Relaxed surfaces of AgTi2Cu (P4/nmm)

Miller indices refer to the conventional cell with roughly a = 3.0 Å, c = 13.8 Å. A slab's termination, or an adsorbate's site, needn't be the most stable one. Unless it was free, the lattice is the bulk crystal's, which may come from another functional.

A (001) slab (2 Ag, 2 Cu and 4 Ti atoms), relaxed in r2SCAN:
8
Lattice="3.019 0 0 0 3.019 0 0 0 26.4896" pbc="T T F"
Ag 2.264 2.264 7.373
Ti 0.755 0.755 9.292
Ti 2.264 2.264 11.098
Cu 0.755 0.755 12.609
Cu 2.264 2.264 13.881
Ti 0.755 0.755 15.392
Ti 2.264 2.264 17.198
Ag 0.755 0.755 19.117

A (001) slab with F added as an adsorbate (8 Ag, 8 Cu, 1 F and 16 Ti atoms), relaxed in r2SCAN with the first 16 atoms held:
33
Lattice="6.038 0 0 0 6.038 0 0 0 26.4896" pbc="T T F"
Ag 2.264 2.264 6.123
Ag 5.283 2.264 6.123
Ag 2.264 5.283 6.123
Ag 5.283 5.283 6.123
Ti 0.755 0.755 8.042
Ti 3.774 0.755 8.042
Ti 0.755 3.774 8.042
Ti 3.774 3.774 8.042
Ti 2.264 2.264 9.848
Ti 5.283 2.264 9.848
Ti 2.264 5.283 9.848
Ti 5.283 5.283 9.848
Cu 0.755 0.755 11.359
Cu 3.774 0.755 11.359
Cu 0.755 3.774 11.359
Cu 3.774 3.774 11.359
Cu 2.265 2.265 12.629
Cu 5.284 2.265 12.635
Cu 2.265 5.284 12.635
Cu 5.284 5.284 12.647
Ti 0.759 0.759 14.138
Ti 3.771 0.759 14.138
Ti 0.759 3.771 14.138
Ti 3.771 3.771 14.137
Ti 5.284 2.265 15.933
Ti 2.265 5.284 15.933
Ti 5.284 5.284 15.916
Ti 2.265 2.265 15.999
Ag 0.784 0.784 17.877
Ag 3.747 0.784 17.878
Ag 0.784 3.747 17.878
Ag 3.747 3.747 17.878
F 5.286 5.286 18.974

A (001) slab with F added as an adsorbate (8 Ag, 8 Cu, 1 F and 16 Ti atoms), relaxed in r2SCAN with the first 16 atoms held:
33
Lattice="6.038 0 0 0 6.038 0 0 0 26.4896" pbc="T T F"
Ag 2.264 2.264 6.123
Ag 5.283 2.264 6.123
Ag 2.264 5.283 6.123
Ag 5.283 5.283 6.123
Ti 0.755 0.755 8.042
Ti 3.774 0.755 8.042
Ti 0.755 3.774 8.042
Ti 3.774 3.774 8.042
Ti 2.264 2.264 9.848
Ti 5.283 2.264 9.848
Ti 2.264 5.283 9.848
Ti 5.283 5.283 9.848
Cu 0.755 0.755 11.359
Cu 3.774 0.755 11.359
Cu 0.755 3.774 11.359
Cu 3.774 3.774 11.359
Cu 2.268 2.264 12.638
Cu 5.279 2.264 12.638
Cu 2.264 5.283 12.63
Cu 5.283 5.283 12.63
Ti 3.774 0.748 14.142
Ti 0.755 0.753 14.133
Ti 0.755 3.775 14.133
Ti 3.774 3.78 14.142
Ti 2.265 2.264 15.926
Ti 5.282 2.264 15.926
Ti 2.243 5.283 15.962
Ti 5.305 5.283 15.962
Ag 0.755 0.709 17.919
Ag 3.774 0.749 17.871
Ag 0.755 3.82 17.919
Ag 3.774 3.78 17.871
F 0.755 2.264 19.465
